Relaxed structures from a DFT study of one Ti atom on free-standing pristine monolayer 1H-MoSe2

They can include metastable forms and reference structures, such as a clean host or a free molecule. Learned potentials proposed many of the starting structures, and made any amorphous part.

A slab (Mo27Se54Ti, net moment 2 μB), relaxed in r2SCAN+rVV10:
82
Lattice="14.8664 8.5831 0 -14.8664 8.5831 0 0 0 17" pbc="T T F"
Se -1.657 1.008 6.053
Se 1.643 1.007 6.053
Se -6.62 3.827 6.08
Se -3.321 3.826 6.081
Se -0.007 3.836 6.079
Se 3.307 3.825 6.082
Se 6.606 3.827 6.081
Se -8.27 6.683 6.083
Se -4.968 6.694 6.081
Se -1.661 6.693 6.085
Se 1.647 6.693 6.085
Se 4.953 6.693 6.081
Se 8.256 6.683 6.084
Se -9.924 9.547 6.081
Se -6.613 9.55 6.088
Se 6.598 9.549 6.087
Se 9.91 9.546 6.08
Se -3.303 9.563 6.097
Se -0.007 9.558 6.102
Se 3.289 9.563 6.097
Se -4.948 12.406 6.099
Se 4.934 12.406 6.099
Se -3.324 15.224 6.067
Se -0.007 15.239 6.149
Se 3.309 15.225 6.068
Se -1.585 12.461 6.213
Se 1.571 12.461 6.213
Mo -3.316 1.919 7.739
Mo -0.007 1.938 7.736
Mo 3.301 1.918 7.74
Mo -8.267 4.777 7.744
Mo -4.969 4.785 7.737
Mo -1.663 4.78 7.738
Mo 1.649 4.78 7.738
Mo 4.955 4.785 7.738
Mo 8.253 4.777 7.744
Mo -9.928 7.637 7.734
Mo -6.622 7.639 7.742
Mo -3.317 7.641 7.744
Mo -0.007 7.638 7.748
Mo 3.303 7.641 7.744
Mo 6.607 7.639 7.742
Mo 9.914 7.637 7.734
Mo -13.2 7.689 7.674
Mo 13.185 7.689 7.673
Mo -8.27 10.502 7.739
Mo 8.256 10.502 7.739
Mo -4.967 10.501 7.755
Mo -1.657 10.481 7.775
Mo 1.643 10.481 7.775
Mo 4.953 10.501 7.755
Mo -3.324 13.356 7.784
Mo 3.31 13.356 7.784
Mo -0.007 13.455 7.975
Se -1.661 1.004 9.447
Se 1.645 1.003 9.449
Se -6.613 3.826 9.398
Se -3.322 3.835 9.392
Se -0.007 3.841 9.395
Se 3.307 3.834 9.393
Se 6.598 3.826 9.399
Se -8.281 6.687 9.399
Se -4.971 6.688 9.399
Se -1.665 6.683 9.399
Se 1.651 6.683 9.399
Se 4.957 6.688 9.4
Se 8.267 6.688 9.399
Se 11.603 6.703 9.393
Se -9.912 9.542 9.394
Se -6.625 9.544 9.402
Se -3.328 9.531 9.418
Se -0.007 9.524 9.431
Se 3.313 9.532 9.417
Se 6.611 9.544 9.402
Se 9.898 9.542 9.394
Se -4.987 12.402 9.424
Se 4.973 12.402 9.424
Se 3.25 15.286 9.393
Se -1.734 12.354 9.464
Se 1.72 12.354 9.463
Ti -0.01 16.221 9.692
Se -0.007 14.332 10.948

A slab (Mo27Se54Ti, net moment 2 μB), relaxed in r2SCAN+rVV10:
82
Lattice="14.8664 8.5831 0 -14.8664 8.5831 0 0 0 17" pbc="T T F"
Se -1.633 0.987 6.067
Se -3.312 3.813 6.083
Se -0.004 3.803 6.099
Se 3.28 3.8 6.097
Se 6.587 3.813 6.084
Se -8.29 6.674 6.097
Se -4.972 6.668 6.08
Se -1.664 6.67 6.08
Se 1.637 6.673 6.087
Se 4.934 6.677 6.08
Se 8.241 6.684 6.08
Se 11.513 6.652 6.052
Se -9.934 9.531 6.101
Se -6.625 9.531 6.084
Se -3.312 9.528 6.08
Se -0.016 9.543 6.08
Se 3.291 9.541 6.083
Se 6.59 9.541 6.08
Se 9.902 9.532 6.08
Se -4.979 12.392 6.078
Se -1.704 12.378 6.052
Se 1.683 12.409 6.067
Se 4.937 12.412 6.099
Se 8.243 12.398 6.087
Se 0.013 15.274 6.15
Se -13.236 9.447 6.213
Se 3.208 15.296 6.213
Mo -4.964 4.763 7.742
Mo -1.663 4.769 7.744
Mo 4.938 4.774 7.743
Mo 8.242 4.771 7.737
Mo -6.618 7.623 7.743
Mo -3.319 7.621 7.737
Mo -0.016 7.632 7.738
Mo 3.288 7.636 7.742
Mo 6.586 7.632 7.737
Mo 9.895 7.633 7.739
Mo 13.146 7.624 7.673
Mo -8.271 10.491 7.747
Mo -4.968 10.486 7.737
Mo -1.664 10.486 7.739
Mo 1.637 10.501 7.733
Mo 4.944 10.492 7.743
Mo 8.247 10.487 7.739
Mo 11.557 10.483 7.733
Mo -3.334 13.341 7.734
Mo -0.046 13.307 7.673
Mo -0.015 1.921 7.784
Mo 3.308 1.916 7.775
Mo 1.636 4.772 7.754
Mo -9.908 7.64 7.775
Mo 3.302 13.343 7.784
Mo 6.597 13.347 7.754
Mo 1.559 16.166 7.974
Se -3.311 3.802 9.399
Se -0.02 3.839 9.423
Se 3.296 3.837 9.417
Se 6.594 3.821 9.398
Se -8.25 6.669 9.417
Se -4.966 6.668 9.399
Se -1.667 6.677 9.398
Se 1.636 6.687 9.401
Se 4.937 6.683 9.399
Se 8.232 6.68 9.391
Se 11.514 6.656 9.447
Se -9.904 9.548 9.43
Se -6.615 9.533 9.398
Se -3.32 9.523 9.391
Se -0.006 9.535 9.393
Se 3.282 9.549 9.398
Se 6.594 9.535 9.398
Se 9.9 9.544 9.393
Se 13.21 9.487 9.393
Se -4.983 12.39 9.394
Se -1.699 12.378 9.447
Se 1.6 12.429 9.392
Se 4.96 12.38 9.423
Se 8.254 12.39 9.401
Se 1.648 1.045 9.463
Se -11.492 6.638 9.463
Ti -0.837 14.785 9.693
Se 0.801 15.728 10.948

A slab (Mo27Se54Ti, net moment 2 μB), relaxed in r2SCAN+rVV10:
82
Lattice="14.8664 8.5831 0 -14.8664 8.5831 0 0 0 17" pbc="T T F"
Se -1.653 1.1 6.488
Se -6.579 3.815 6.613
Se -3.303 3.82 6.629
Se -0.003 3.82 6.629
Se 3.273 3.815 6.613
Se 6.594 3.82 6.607
Se 11.418 6.609 6.633
Se -11.524 6.678 6.65
Se -8.204 6.675 6.589
Se -4.909 6.697 6.636
Se 1.603 6.697 6.636
Se 4.898 6.675 6.589
Se 8.218 6.678 6.65
Se -13.198 9.495 6.644
Se 9.892 9.495 6.644
Se -9.899 9.555 6.596
Se -6.577 9.555 6.631
Se 3.271 9.554 6.631
Se 6.593 9.555 6.595
Se 4.966 12.403 6.607
Se 0.142 15.193 6.633
Se -1.653 6.7 6.66
Se -3.256 9.598 6.706
Se -0.05 9.598 6.706
Se -4.941 12.418 6.706
Se 1.635 12.418 6.706
Se -1.653 12.511 6.853
Mo 13.214 7.63 7.915
Mo -9.831 7.644 8.246
Mo 6.525 7.644 8.246
Mo 0.017 1.886 8.264
Mo -8.234 4.769 8.259
Mo -4.941 4.776 8.286
Mo -1.653 4.767 8.295
Mo 1.635 4.776 8.286
Mo 4.928 4.769 8.259
Mo 8.201 4.759 8.305
Mo -6.579 7.631 8.274
Mo 3.273 7.631 8.274
Mo -3.29 7.652 8.328
Mo -0.016 7.652 8.328
Mo -11.554 10.491 8.273
Mo -8.262 10.5 8.268
Mo -4.959 10.488 8.33
Mo 1.653 10.488 8.33
Mo 4.956 10.5 8.268
Mo 8.249 10.491 8.273
Mo 11.543 10.469 8.264
Mo 3.36 13.342 8.305
Mo -13.142 7.609 8.362
Mo 9.836 7.609 8.362
Mo -1.653 10.549 8.414
Mo -3.415 13.431 8.468
Mo 0.109 13.431 8.468
Se 13.213 9.346 9.821
Se 1.673 0.975 9.948
Se -6.6 3.817 9.929
Se -3.301 3.785 9.935
Se -0.005 3.785 9.935
Se 3.294 3.817 9.929
Se 6.549 3.806 9.941
Se -11.382 6.685 9.931
Se -8.213 6.671 9.922
Se 4.908 6.671 9.922
Se 8.076 6.685 9.931
Se -9.895 9.541 9.922
Se -6.634 9.524 9.946
Se 3.328 9.524 9.946
Se 6.589 9.541 9.922
Se 9.888 9.559 9.948
Se 5.011 12.389 9.941
Se -4.95 6.675 9.955
Se -1.653 6.664 9.976
Se 1.644 6.675 9.955
Se -3.318 9.545 10.018
Se 0.012 9.545 10.018
Se -5.07 12.347 10.013
Se 1.764 12.347 10.013
Se -1.653 12.521 10.119
Ti -1.653 15.316 10.08
Se 10.899 6.515 10.512
Se 0.661 15.099 10.512

A slab (Mo27Se54Ti, net moment 2 μB), relaxed in r2SCAN+rVV10:
82
Lattice="14.8664 8.5831 0 -14.8664 8.5831 0 0 0 17" pbc="T T F"
Se 1.617 6.916 6.726
Se -9.732 9.406 6.726
Se 12.981 9.415 6.698
Se -3.36 3.788 6.842
Se -8.224 6.611 6.834
Se 11.47 6.623 6.835
Se -4.957 6.656 6.842
Se -1.679 6.709 6.849
Se 4.907 6.681 6.846
Se 8.194 6.652 6.843
Se -6.571 9.504 6.839
Se -3.321 9.544 6.832
Se 6.552 9.524 6.833
Se 9.808 9.502 6.835
Se -0.05 9.62 6.833
Se 3.282 9.605 6.839
Se -8.29 12.373 6.846
Se -5.006 12.376 6.833
Se -1.705 12.414 6.836
Se 1.623 12.427 6.842
Se 4.941 12.399 6.832
Se 8.235 12.364 6.836
Se -0.063 15.243 6.842
Se 3.307 15.238 6.849
Se 3.266 3.806 6.865
Se -0.051 3.895 6.863
Se -13.181 9.473 6.863
Ti -0.514 1.624 8.5
Mo 1.552 2.817 8.5
Mo -4.989 4.743 8.5
Mo -1.761 4.797 8.5
Mo 4.949 4.779 8.5
Mo 1.589 5.253 8.5
Mo -9.842 7.581 8.5
Mo -6.598 7.595 8.5
Mo 6.549 7.627 8.5
Mo 9.837 7.6 8.5
Mo -3.322 7.651 8.5
Mo -0.019 7.734 8.5
Mo 3.263 7.706 8.5
Mo -11.186 10.215 8.5
Mo -8.224 10.436 8.5
Mo -4.958 10.48 8.5
Mo -1.699 10.526 8.5
Mo 1.615 10.536 8.5
Mo 4.934 10.513 8.5
Mo 8.188 10.461 8.5
Mo 11.435 10.455 8.5
Mo -6.65 13.322 8.5
Mo -3.376 13.325 8.5
Mo 3.302 13.344 8.5
Mo 6.603 13.313 8.5
Mo -0.05 13.356 8.5
Mo -1.758 16.14 8.5
Mo 1.611 16.124 8.5
Se 3.266 3.805 10.135
Se -0.051 3.895 10.137
Se -13.181 9.473 10.137
Se -3.36 3.788 10.158
Se -8.224 6.611 10.167
Se 11.47 6.623 10.166
Se -4.957 6.656 10.158
Se -1.679 6.709 10.151
Se 4.907 6.681 10.154
Se 8.194 6.652 10.158
Se -6.571 9.504 10.161
Se -3.321 9.544 10.169
Se 6.552 9.524 10.168
Se 9.808 9.502 10.166
Se -0.05 9.62 10.167
Se 3.282 9.605 10.161
Se -8.29 12.373 10.154
Se -5.006 12.376 10.168
Se -1.705 12.414 10.164
Se 1.623 12.427 10.158
Se 4.941 12.399 10.168
Se 8.235 12.364 10.164
Se -0.062 15.243 10.158
Se 3.307 15.238 10.151
Se 1.617 6.916 10.275
Se -9.732 9.406 10.274
Se 12.981 9.415 10.302

A slab (Mo27Se54Ti, net moment 2 μB), relaxed in r2SCAN+rVV10:
82
Lattice="14.8664 8.5831 0 -14.8664 8.5831 0 0 0 17" pbc="T T F"
Se -13.09 9.459 6.488
Se 3.274 3.846 6.645
Se 0.012 3.967 6.633
Se 1.672 6.704 6.65
Se 4.976 6.673 6.596
Se 8.255 6.658 6.607
Se 13.084 9.441 6.632
Se -9.909 9.528 6.629
Se -6.615 9.48 6.636
Se -3.306 9.496 6.631
Se 0.008 9.54 6.607
Se 3.329 9.581 6.589
Se 6.636 9.55 6.631
Se -4.987 12.344 6.589
Se -8.276 12.367 6.613
Se -1.644 12.372 6.595
Se 1.665 12.418 6.612
Se 4.996 12.424 6.636
Se -3.323 15.218 6.649
Se -0.047 15.26 6.644
Se 3.307 15.253 6.629
Se -6.532 3.822 6.706
Se -4.929 6.598 6.706
Se -1.644 6.647 6.706
Se -8.24 6.659 6.66
Se 9.934 9.535 6.705
Se -3.207 3.753 6.853
Mo -0.001 1.902 7.914
Mo 3.355 7.687 8.247
Mo -3.333 13.269 8.246
Mo 3.292 1.929 8.264
Mo -8.234 4.765 8.328
Mo 4.958 4.772 8.273
Mo -9.914 7.625 8.294
Mo -6.597 7.601 8.328
Mo -3.306 7.628 8.33
Mo 6.612 7.618 8.268
Mo 9.872 7.58 8.304
Mo 0.018 7.679 8.305
Mo -8.263 10.468 8.286
Mo -4.971 10.459 8.274
Mo -1.645 10.483 8.268
Mo 1.664 10.508 8.259
Mo 4.97 10.51 8.274
Mo 8.254 10.484 8.329
Mo -6.621 13.324 8.259
Mo -0.006 13.338 8.272
Mo 3.316 13.357 8.285
Mo 1.622 16.203 8.263
Mo -4.907 4.735 8.414
Mo 1.669 4.838 8.362
Mo -1.709 16.154 8.361
Mo -1.53 4.82 8.468
Mo 11.574 10.35 8.467
Se 1.484 1.044 9.821
Se 3.332 3.818 9.948
Se 8.221 6.626 9.941
Se -11.588 6.689 9.935
Se 4.965 6.684 9.922
Se 1.749 6.824 9.932
Se -9.94 9.543 9.935
Se 6.582 9.516 9.946
Se -3.304 9.56 9.946
Se 0.019 9.586 9.941
Se 3.321 9.575 9.922
Se -8.264 12.384 9.929
Se -4.985 12.355 9.922
Se -1.659 12.377 9.922
Se 1.656 12.4 9.928
Se -3.388 15.092 9.931
Se 0.006 15.224 9.947
Se -8.272 6.677 9.976
Se -4.944 6.678 10.018
Se -1.641 6.794 10.013
Se -6.614 9.527 9.955
Se 9.809 9.459 10.012
Se 4.956 12.399 9.954
Se 8.258 12.377 10.017
Ti -0.779 2.351 10.079
Se -3.199 3.748 10.118
Se 0.191 4.464 10.512
Se 12.743 9.038 10.511

A slab (Mo27Se54Ti, net moment 2 μB), relaxed in r2SCAN+rVV10:
82
Lattice="14.8664 8.5831 0 -14.8664 8.5831 0 0 0 17" pbc="T T F"
Se 0.186 4.472 6.488
Se 12.738 9.046 6.488
Ti -0.786 2.361 6.92
Se -3.204 3.756 6.882
Se -8.277 6.685 7.024
Se -4.949 6.687 6.982
Se -1.646 6.803 6.988
Se -6.619 9.535 7.045
Se 9.803 9.468 6.987
Se 4.95 12.408 7.045
Se 8.252 12.386 6.982
Se 3.326 3.827 7.052
Se 6.597 3.81 7.071
Se 8.216 6.634 7.059
Se -11.594 6.698 7.065
Se 4.96 6.692 7.078
Se 1.743 6.832 7.069
Se 6.576 9.525 7.054
Se -9.946 9.552 7.065
Se -3.309 9.569 7.054
Se 0.013 9.594 7.059
Se 3.315 9.583 7.078
Se -4.991 12.363 7.078
Se -1.664 12.385 7.078
Se 1.651 12.408 7.071
Se -3.394 15.1 7.069
Se 0 15.232 7.052
Se 1.477 1.054 7.179
Mo -1.534 4.829 8.533
Mo 11.569 10.358 8.533
Mo -4.913 4.743 8.586
Mo 1.663 4.846 8.638
Mo -1.714 16.163 8.638
Mo 3.286 1.938 8.736
Mo -8.24 4.774 8.672
Mo 4.953 4.78 8.727
Mo -9.92 7.634 8.705
Mo -6.603 7.609 8.672
Mo -3.312 7.636 8.671
Mo 6.607 7.626 8.732
Mo 9.867 7.588 8.695
Mo 0.013 7.687 8.695
Mo -8.268 10.477 8.714
Mo -4.976 10.468 8.726
Mo -1.65 10.491 8.732
Mo 1.658 10.516 8.741
Mo 4.964 10.519 8.726
Mo 8.249 10.493 8.67
Mo -6.627 13.332 8.741
Mo -0.012 13.347 8.727
Mo 3.311 13.365 8.714
Mo 1.616 16.211 8.736
Mo 3.349 7.696 8.754
Mo -3.339 13.278 8.754
Mo -0.008 1.911 9.086
Se -3.212 3.761 10.147
Se -6.538 3.83 10.294
Se -4.935 6.607 10.294
Se -8.245 6.667 10.339
Se -1.649 6.656 10.295
Se 9.929 9.544 10.295
Se 3.269 3.855 10.356
Se 0.007 3.976 10.368
Se -11.565 6.678 10.371
Se 1.667 6.713 10.35
Se 4.97 6.681 10.405
Se 8.25 6.667 10.393
Se 13.078 9.449 10.368
Se -9.915 9.536 10.371
Se -6.621 9.488 10.364
Se -3.312 9.504 10.369
Se 0.003 9.548 10.393
Se 3.324 9.59 10.411
Se 6.631 9.559 10.369
Se -8.281 12.376 10.387
Se -4.992 12.353 10.411
Se -1.65 12.381 10.405
Se 1.659 12.427 10.387
Se 4.99 12.433 10.364
Se -3.329 15.226 10.35
Se -0.053 15.268 10.356
Se -13.096 9.468 10.512

A slab (Mo27Se54Ti, net moment 2 μB), relaxed in r2SCAN+rVV10:
82
Lattice="14.8664 8.5831 0 -14.8664 8.5831 0 0 0 17" pbc="T T F"
Se 13.221 8.607 6.052
Ti -1.645 1.913 7.309
Se -3.371 15.213 7.537
Se 0.082 15.213 7.537
Se 1.612 0.979 7.607
Se -6.606 3.818 7.607
Se 3.317 3.818 7.606
Se 6.604 3.82 7.599
Se -3.298 3.862 7.553
Se 0.008 3.862 7.553
Se -11.531 6.678 7.577
Se -8.25 6.685 7.602
Se -4.959 6.693 7.608
Se -1.645 6.699 7.605
Se 1.67 6.693 7.608
Se 4.961 6.685 7.602
Se 8.242 6.678 7.577
Se -9.918 9.546 7.602
Se -6.609 9.547 7.601
Se -3.303 9.542 7.602
Se 0.013 9.542 7.602
Se 3.319 9.547 7.601
Se 6.629 9.546 7.602
Se 9.965 9.562 7.607
Se -4.965 12.391 7.583
Se -1.645 12.383 7.569
Se 1.676 12.391 7.583
Se 4.973 12.403 7.599
Mo 13.222 7.732 9.025
Mo 8.262 4.777 9.246
Mo -13.194 7.632 9.217
Mo 9.905 7.632 9.217
Mo -3.295 13.34 9.225
Mo 0.006 13.34 9.225
Mo 3.315 13.36 9.246
Mo 3.301 1.913 9.267
Mo -3.318 1.965 9.327
Mo 0.029 1.965 9.327
Mo -8.248 4.778 9.262
Mo -4.953 4.777 9.261
Mo -1.645 4.796 9.265
Mo 1.664 4.777 9.261
Mo 4.959 4.778 9.261
Mo -9.905 7.635 9.256
Mo -6.607 7.644 9.263
Mo -3.3 7.639 9.263
Mo 0.011 7.639 9.263
Mo 3.317 7.644 9.263
Mo 6.615 7.635 9.256
Mo -8.259 10.498 9.258
Mo -4.955 10.5 9.257
Mo -1.645 10.497 9.252
Mo 1.665 10.5 9.257
Mo 4.97 10.498 9.258
Mo 8.276 10.496 9.267
Se 11.644 6.737 10.787
Se -0.067 15.32 10.787
Se -6.594 3.822 10.92
Se 3.305 3.822 10.92
Se 6.616 3.825 10.913
Se -3.294 3.866 10.948
Se 0.005 3.866 10.948
Se -11.57 6.682 10.902
Se -8.257 6.686 10.92
Se -4.958 6.685 10.919
Se -1.645 6.695 10.921
Se 1.669 6.684 10.919
Se 4.968 6.686 10.92
Se 8.281 6.682 10.902
Se -13.194 9.5 10.933
Se -9.908 9.542 10.917
Se 6.618 9.542 10.917
Se 9.905 9.5 10.933
Se 13.222 9.515 10.852
Se -6.605 9.552 10.92
Se -3.299 9.552 10.916
Se 0.01 9.552 10.916
Se 3.316 9.552 10.92
Se -4.941 12.422 10.903
Se -1.645 12.418 10.899
Se 1.651 12.422 10.903
Se 4.961 12.408 10.913

A slab (Mo27Se54Ti, net moment 2 μB), relaxed in r2SCAN+rVV10:
82
Lattice="14.8664 8.5831 0 -14.8664 8.5831 0 0 0 17" pbc="T T F"
Se -1.554 1.296 6.307
Se -3.51 15.008 6.323
Se -3.302 4.003 6.416
Se -6.604 3.82 6.485
Se 8.135 6.571 6.463
Se -4.957 6.748 6.531
Se -1.621 6.735 6.548
Se 6.608 9.505 6.499
Se 9.975 9.474 6.502
Se 3.303 3.756 6.617
Se 0.065 3.865 6.582
Se 4.926 6.622 6.554
Se -8.265 6.679 6.565
Se 1.664 6.666 6.573
Se -9.926 9.509 6.631
Se -6.614 9.544 6.586
Se 0.018 9.547 6.6
Se 3.318 9.517 6.552
Se -3.275 9.57 6.602
Se -8.286 12.339 6.583
Se -4.963 12.329 6.602
Se 4.941 12.397 6.574
Se -13.183 9.433 6.715
Se -1.548 12.406 6.706
Se 1.622 12.434 6.708
Se 3.253 15.248 6.693
Se -0.233 15.374 7.112
Mo 12.349 8.15 7.732
Mo -3.25 2.157 8.063
Mo -4.956 4.814 8.145
Mo 9.772 7.437 8.109
Mo 8.28 10.475 8.117
Mo 0.041 1.976 8.248
Mo -8.225 4.748 8.193
Mo 4.955 4.736 8.246
Mo -1.654 4.826 8.184
Mo -6.603 7.634 8.22
Mo -3.29 7.643 8.217
Mo 0.024 7.632 8.238
Mo 3.318 7.61 8.219
Mo 6.595 7.593 8.178
Mo 4.992 10.457 8.195
Mo -6.644 13.322 8.222
Mo 1.676 4.782 8.259
Mo -9.87 7.602 8.277
Mo 1.705 10.433 8.255
Mo -11.55 10.464 8.318
Mo -8.261 10.463 8.267
Mo -4.963 10.465 8.266
Mo -1.623 10.466 8.298
Mo -3.302 13.268 8.255
Mo 3.352 13.319 8.313
Mo -13.133 7.597 8.496
Mo 0.051 13.265 8.519
Ti -0.9 16.073 9.429
Se 9.984 9.5 9.656
Se -3.333 3.912 9.836
Se 11.55 6.689 9.816
Se 6.679 9.517 9.817
Se 8.309 12.353 9.805
Se -1.745 1.168 9.86
Se 3.317 3.822 9.936
Se -0.014 3.879 9.892
Se -8.194 6.623 9.889
Se 8.206 6.647 9.88
Se -4.951 6.672 9.853
Se -1.644 6.688 9.877
Se 1.677 6.686 9.903
Se 4.969 6.666 9.872
Se -6.605 9.507 9.917
Se -3.306 9.5 9.919
Se 0.044 9.496 9.926
Se 3.384 9.488 9.885
Se 5.054 12.336 9.886
Se -8.263 12.378 9.91
Se -4.987 12.381 9.91
Se 1.638 1.006 10.016
Se -11.388 6.619 10.014
Se -9.877 9.508 9.951
Se 1.804 12.214 9.988
Se -1.707 12.315 10.007
Se 0.553 14.777 10.693

A slab (Mo27Se54Ti, net moment 2 μB), relaxed in r2SCAN+rVV10:
82
Lattice="14.8664 8.5831 0 -14.8664 8.5831 0 0 0 17" pbc="T T F"
Se 0.797 15.72 6.053
Ti -0.84 14.774 7.307
Se 1.646 1.038 7.535
Se 3.373 15.213 7.535
Se -3.313 3.793 7.6
Se -0.023 3.831 7.575
Se 3.293 3.829 7.581
Se 6.591 3.813 7.6
Se 11.513 6.648 7.551
Se -8.253 6.661 7.581
Se -4.968 6.659 7.599
Se -1.669 6.668 7.6
Se 1.633 6.678 7.597
Se 4.934 6.674 7.599
Se 8.23 6.672 7.607
Se -9.907 9.54 7.567
Se -6.617 9.525 7.6
Se -3.322 9.514 7.607
Se -0.008 9.526 7.605
Se 3.28 9.54 7.6
Se 6.592 9.526 7.6
Se 9.897 9.536 7.605
Se 13.207 9.479 7.606
Se -4.985 12.382 7.604
Se -1.702 12.369 7.551
Se 1.597 12.421 7.606
Se 4.958 12.371 7.575
Se 8.252 12.382 7.597
Mo 1.556 16.158 9.023
Mo -0.017 1.914 9.215
Mo 3.306 1.908 9.223
Mo 1.634 4.764 9.244
Mo -9.91 7.632 9.223
Mo 3.3 13.335 9.214
Mo 6.594 13.339 9.244
Mo -4.967 4.754 9.256
Mo -1.665 4.76 9.255
Mo 4.936 4.765 9.255
Mo 8.24 4.763 9.261
Mo -6.62 7.615 9.255
Mo -3.321 7.612 9.261
Mo -0.019 7.624 9.26
Mo 3.285 7.627 9.256
Mo 6.583 7.624 9.261
Mo 9.892 7.625 9.259
Mo 13.145 7.615 9.325
Mo -8.273 10.483 9.251
Mo -4.971 10.478 9.261
Mo -1.666 10.478 9.259
Mo 1.634 10.492 9.265
Mo 4.941 10.484 9.254
Mo 8.244 10.478 9.26
Mo 11.554 10.475 9.265
Mo -3.337 13.333 9.264
Mo -0.048 13.299 9.325
Se -13.239 9.438 10.785
Se 0.011 15.266 10.849
Se 3.206 15.288 10.785
Se -1.635 0.979 10.931
Se -3.315 3.805 10.915
Se -0.006 3.795 10.9
Se 3.278 3.792 10.901
Se 6.584 3.805 10.914
Se 11.51 6.644 10.947
Se -8.292 6.666 10.901
Se -4.975 6.659 10.918
Se -1.666 6.662 10.918
Se 1.635 6.665 10.911
Se 4.931 6.668 10.918
Se 8.238 6.676 10.918
Se -9.936 9.523 10.897
Se -6.628 9.523 10.914
Se -3.315 9.519 10.918
Se -0.018 9.534 10.918
Se 3.289 9.533 10.915
Se 6.587 9.532 10.918
Se 9.899 9.524 10.918
Se -4.981 12.384 10.92
Se -1.706 12.369 10.947
Se 1.682 12.401 10.931
Se 4.934 12.403 10.899
Se 8.241 12.39 10.911

A slab (Mo27Se54Ti, net moment 2 μB), relaxed in r2SCAN+rVV10:
82
Lattice="14.8664 8.5831 0 -14.8664 8.5831 0 0 0 17" pbc="T T F"
Se -0.014 14.31 6.052
Ti -0.014 16.201 7.306
Se -1.741 12.332 7.537
Se 1.714 12.332 7.537
Se -1.667 0.983 7.553
Se 1.639 0.983 7.553
Se -3.328 3.814 7.609
Se -0.014 3.82 7.606
Se 3.301 3.814 7.609
Se 6.592 3.805 7.603
Se -8.287 6.666 7.602
Se -4.978 6.667 7.602
Se -1.672 6.662 7.603
Se 1.644 6.662 7.603
Se 4.95 6.667 7.602
Se 8.259 6.666 7.602
Se -9.918 9.521 7.607
Se -6.632 9.523 7.599
Se -3.334 9.51 7.584
Se -0.014 9.502 7.57
Se 3.307 9.51 7.584
Se 6.604 9.523 7.599
Se 9.891 9.521 7.607
Se -4.994 12.38 7.577
Se 4.967 12.38 7.577
Se 8.247 12.388 7.603
Se -3.271 15.265 7.607
Se 3.243 15.265 7.607
Mo -0.014 13.433 9.024
Mo -4.974 10.48 9.246
Mo -1.664 10.46 9.226
Mo 1.637 10.46 9.226
Mo 4.946 10.48 9.247
Mo -3.331 13.335 9.216
Mo 3.303 13.335 9.216
Mo -0.014 1.916 9.265
Mo -4.976 4.764 9.264
Mo -1.67 4.759 9.264
Mo 1.642 4.759 9.264
Mo 4.949 4.764 9.264
Mo -9.934 7.616 9.267
Mo -6.628 7.618 9.259
Mo -3.324 7.619 9.258
Mo -0.014 7.617 9.254
Mo 3.296 7.619 9.258
Mo 6.601 7.618 9.259
Mo 9.907 7.616 9.267
Mo -13.207 7.668 9.325
Mo 13.179 7.668 9.325
Mo -11.572 10.481 9.261
Mo -8.276 10.481 9.262
Mo 8.249 10.481 9.262
Mo 11.544 10.481 9.261
Mo -6.62 13.339 9.257
Mo 6.593 13.338 9.257
Se -1.592 12.44 10.787
Se 1.564 12.44 10.787
Se -0.014 15.217 10.849
Se -1.664 0.986 10.948
Se 1.637 0.985 10.947
Se -3.327 3.804 10.92
Se -0.014 3.815 10.922
Se 3.3 3.804 10.92
Se -8.277 6.662 10.917
Se -4.974 6.672 10.921
Se -1.668 6.672 10.917
Se 1.641 6.672 10.917
Se 4.947 6.672 10.921
Se 8.249 6.662 10.917
Se -9.931 9.525 10.92
Se -6.619 9.528 10.914
Se -3.31 9.542 10.904
Se -0.014 9.537 10.899
Se 3.282 9.542 10.904
Se 6.592 9.528 10.914
Se 9.903 9.525 10.92
Se -8.267 12.389 10.921
Se -4.955 12.385 10.902
Se 4.927 12.385 10.902
Se 8.24 12.389 10.921
Se -3.33 15.204 10.933
Se 3.302 15.204 10.932
